Relaxed structures: CrMo4

In CrMo4, every Cr atom was replaced by Ti, Mn, Zr or W. Each began in the structure of CrMo4, and the atoms and the lattice relaxed within its symmetry.

CrMo4 (R-3m), relaxed in AM05 (VASP):
{"group": "R-3m", "cell": {"a": 4.344, "c": 13.285}, "sites": [["Cr", "3a", 0, 0, 0], ["Mo", "6c", 0, 0, 0.1996], ["Mo", "6c", 0, 0, 0.3988]]}

CrMo4 (R-3m), relaxed in MS-PBEl (VASP):
{"group": "R-3m", "cell": {"a": 4.38, "c": 13.388}, "sites": [["Cr", "3a", 0, 0, 0], ["Mo", "6c", 0, 0, 0.1992], ["Mo", "6c", 0, 0, 0.3985]]}

CrMo4 (R-3m), relaxed in LDA (SIESTA):
{"group": "R-3m", "cell": {"a": 4.334, "c": 13.259}, "sites": [["Cr", "3a", 0, 0, 0], ["Mo", "6c", 0, 0, 0.1995], ["Mo", "6c", 0, 0, 0.3987]]}

MnMo4 (R-3m), spin-polarized, not the ground state, relaxed in PBEsol (our DFT code):
{"group": "R-3m", "cell": {"a": 4.349, "c": 13.25}, "sites": [["Mn", "3a", 0, 0, 0], ["Mo", "6c", 0, 0, 0.2013], ["Mo", "6c", 0, 0, 0.3998]]}

MnMo4 (R-3m), spin-polarized, not the ground state, relaxed in AM05 (VASP):
{"group": "R-3m", "cell": {"a": 4.338, "c": 13.223}, "sites": [["Mn", "3a", 0, 0, 0], ["Mo", "6c", 0, 0, 0.2013], ["Mo", "6c", 0, 0, 0.3998]]}

MnMo4 (R-3m), spin-polarized, not the ground state, relaxed in MS-PBEl (VASP):
{"group": "R-3m", "cell": {"a": 4.414, "c": 13.453}, "sites": [["Mn", "3a", 0, 0, 0], ["Mo", "6c", 0, 0, 0.2044], ["Mo", "6c", 0, 0, 0.4018]]}

MnMo4 (R-3m), spin-polarized, not the ground state, relaxed in HSE06 (our DFT code) (doubtful):
{"group": "R-3m", "cell": {"a": 4.433, "c": 13.563}, "sites": [["Mn", "3a", 0, 0, 0], ["Mo", "6c", 0, 0, 0.2084], ["Mo", "6c", 0, 0, 0.4051]]}

MnMo4 (R-3m), spin-polarized, not the ground state, relaxed in LDA (SIESTA) (doubtful):
{"group": "R-3m", "cell": {"a": 4.323, "c": 13.2}, "sites": [["Mn", "3a", 0, 0, 0], ["Mo", "6c", 0, 0, 0.2011], ["Mo", "6c", 0, 0, 0.3994]]}

ZrMo4 (R-3m), relaxed in r2SCAN (our DFT code):
{"group": "R-3m", "cell": {"a": 4.535, "c": 14.021}, "sites": [["Mo", "6c", 0, 0, 0.2048], ["Mo", "6c", 0, 0, 0.4043], ["Zr", "3a", 0, 0, 0]]}

ZrMo4 (R-3m), relaxed in PBEsol (our DFT code):
{"group": "R-3m", "cell": {"a": 4.505, "c": 13.874}, "sites": [["Mo", "6c", 0, 0, 0.204], ["Mo", "6c", 0, 0, 0.4039], ["Zr", "3a", 0, 0, 0]]}

ZrMo4 (R-3m), relaxed in HSE06 (our DFT code):
{"group": "R-3m", "cell": {"a": 4.499, "c": 14.057}, "sites": [["Mo", "6c", 0, 0, 0.2053], ["Mo", "6c", 0, 0, 0.4049], ["Zr", "3a", 0, 0, 0]]}

WMo4 (R-3m), relaxed in r2SCAN (our DFT code):
{"group": "R-3m", "cell": {"a": 4.462, "c": 13.649}, "sites": [["Mo", "6c", 0, 0, 0.2001], ["Mo", "6c", 0, 0, 0.4], ["W", "3a", 0, 0, 0]]}

WMo4 (R-3m), relaxed in PBEsol (our DFT code):
{"group": "R-3m", "cell": {"a": 4.434, "c": 13.57}, "sites": [["Mo", "6c", 0, 0, 0.2001], ["Mo", "6c", 0, 0, 0.4001], ["W", "3a", 0, 0, 0]]}

WMo4 (R-3m), relaxed in HSE06 (our DFT code):
{"group": "R-3m", "cell": {"a": 4.44, "c": 13.619}, "sites": [["Mo", "6c", 0, 0, 0.2002], ["Mo", "6c", 0, 0, 0.4002], ["W", "3a", 0, 0, 0]]}

TiMo4 (R-3m), held on the lattice of CrMo4, relaxed in r2SCAN (our DFT code):
{"group": "R-3m", "cell": {"a": 4.383, "c": 13.397}, "sites": [["Mo", "6c", 0, 0, 0.2036], ["Mo", "6c", 0, 0, 0.4015], ["Ti", "3a", 0, 0, 0]]}

TiMo4 (R-3m), held on the lattice of CrMo4, relaxed in PBEsol (our DFT code):
{"group": "R-3m", "cell": {"a": 4.353, "c": 13.316}, "sites": [["Mo", "6c", 0, 0, 0.203], ["Mo", "6c", 0, 0, 0.4012], ["Ti", "3a", 0, 0, 0]]}

TiMo4 (R-3m), held on the lattice of CrMo4, relaxed in HSE06 (our DFT code):
{"group": "R-3m", "cell": {"a": 4.363, "c": 13.323}, "sites": [["Mo", "6c", 0, 0, 0.2044], ["Mo", "6c", 0, 0, 0.4019], ["Ti", "3a", 0, 0, 0]]}
